Relaxed crystal structures

CaMgF4 (P2/c), relaxed in r2SCAN:
{"group": "P2/c", "cell": {"a": 5.142, "b": 5.432, "c": 5.321, "beta": 97.33}, "sites": [["Ca", "2e", 0, 0.7745, 0.25], ["Mg", "2f", 0.5, 0.3229, 0.25], ["F", "4g", 0.2693, 0.4391, 0.5066], ["F", "4g", 0.2467, 0.0849, 0.1039]]}

AgMgF3 (Imma), relaxed in r2SCAN:
{"group": "Imma", "cell": {"a": 5.543, "b": 7.753, "c": 5.538}, "sites": [["Ag", "4e", 0, 0.25, 0.5051], ["Mg", "4a", 0, 0, 0], ["F", "4e", 0, 0.25, 0.0745], ["F", "8g", 0.25, 0.9611, 0.25]]}
